Relaxed structures from a DFT study of the reaction H2(g) + Cl* → H* + HCl(g) (exchange with a surface group; the two bonds swap partners) at a surface C atom on otherwise H-covered 4H-SiC(000-1)

They can include metastable forms and reference structures, such as a clean host or a free molecule. Learned potentials proposed many of the starting structures, and made any amorphous part.

A slab (C48ClH25Si48), relaxed in r2SCAN+rVV10 with the first 36 atoms held:
122
Lattice="10.6518 0 0 -5.3259 9.2247 0 0 0 25" pbc="T T F"
H 3.551 0 6
H 8.877 0 6
H 0.888 1.538 6
H 6.213 1.538 6
H -1.775 3.075 6
H 3.551 3.075 6
H 0.888 4.612 6
H 6.213 4.612 6
H -1.775 6.15 6
H 3.551 6.15 6
H -4.438 7.687 6
H 0.888 7.687 6
Si 3.551 0 7.49
Si 8.877 0 7.49
Si 0.888 1.538 7.49
Si 6.213 1.538 7.49
Si -1.775 3.075 7.49
Si 3.551 3.075 7.49
Si 0.888 4.612 7.49
Si 6.213 4.612 7.49
Si -1.775 6.15 7.49
Si 3.551 6.15 7.49
Si -4.438 7.687 7.49
Si 0.888 7.687 7.49
C 0 0 8.117
C 5.326 0 8.117
C 2.663 1.538 8.117
C 7.989 1.538 8.117
C 0 3.075 8.117
C 5.326 3.075 8.117
C -2.663 4.612 8.117
C 2.663 4.612 8.117
C 0 6.15 8.117
C 5.326 6.15 8.117
C -2.663 7.687 8.117
C 2.663 7.687 8.117
Si 0 0 10.007
Si 5.326 0 10.007
Si 2.663 1.537 10.007
Si 7.989 1.538 10.007
Si 0 3.075 10.007
Si 5.326 3.075 10.007
Si -2.663 4.612 10.007
Si 2.663 4.613 10.007
Si 0 6.15 10.007
Si 5.326 6.15 10.007
Si -2.663 7.687 10.007
Si 2.663 7.688 10.007
C 3.551 0 10.641
C 8.877 0 10.642
C 0.888 1.537 10.642
C 6.214 1.538 10.641
C -1.775 3.075 10.642
C 3.551 3.075 10.641
C 0.888 4.612 10.641
C 6.214 4.612 10.642
C -1.775 6.15 10.642
C 3.551 6.15 10.642
C -4.438 7.687 10.642
C 0.888 7.687 10.642
Si 8.877 0 12.526
Si 0.886 1.535 12.525
Si 6.217 1.538 12.524
Si -1.775 3.075 12.526
Si 3.551 3.075 12.523
Si 0.886 4.615 12.524
Si 6.216 4.612 12.525
Si -1.775 6.15 12.526
Si 3.549 6.152 12.525
Si -4.438 7.687 12.526
Si 0.888 7.688 12.525
Si -1.777 9.223 12.524
C 1.775 0 13.156
C 7.101 0 13.155
C -0.888 1.537 13.156
C 4.438 1.538 13.151
C 1.776 3.075 13.153
C 7.101 3.075 13.156
C -0.888 4.613 13.156
C 4.438 4.612 13.154
C -3.55 6.15 13.156
C 1.775 6.15 13.154
C -0.888 7.687 13.155
C 4.438 7.688 13.156
Si 1.776 0.001 15.049
Si 4.45 1.518 15.038
Si 9.763 1.538 15.048
Si 1.753 3.075 15.039
Si 7.1 3.075 15.049
Si -0.889 4.613 15.048
Si 4.45 4.632 15.041
Si 1.776 6.149 15.046
Si -3.55 6.151 15.048
Si -0.887 7.686 15.046
Si 4.438 7.689 15.049
Si 1.776 9.224 15.048
C 3.551 -0.001 15.644
C 8.876 0.001 15.644
C 0.887 1.537 15.644
C 6.214 1.536 15.643
C -1.776 3.076 15.643
C 3.551 3.075 15.617
C 0.887 4.613 15.644
C 6.215 4.613 15.645
C -1.775 6.151 15.642
C 3.55 6.152 15.644
C -4.438 7.688 15.643
C 0.888 7.685 15.64
H 3.559 0.01 16.743
H 8.874 0.003 16.745
H 0.891 1.546 16.744
H 6.206 1.534 16.742
H 8.874 3.076 16.744
H 0.892 4.606 16.743
H 6.208 4.613 16.745
H 3.553 6.148 16.744
H -1.772 6.155 16.743
H -4.438 7.688 16.744
H 0.887 7.679 16.741
Cl 3.55 3.07 17.456
H 6.196 2.763 19.028
H 6.887 2.67 19.286
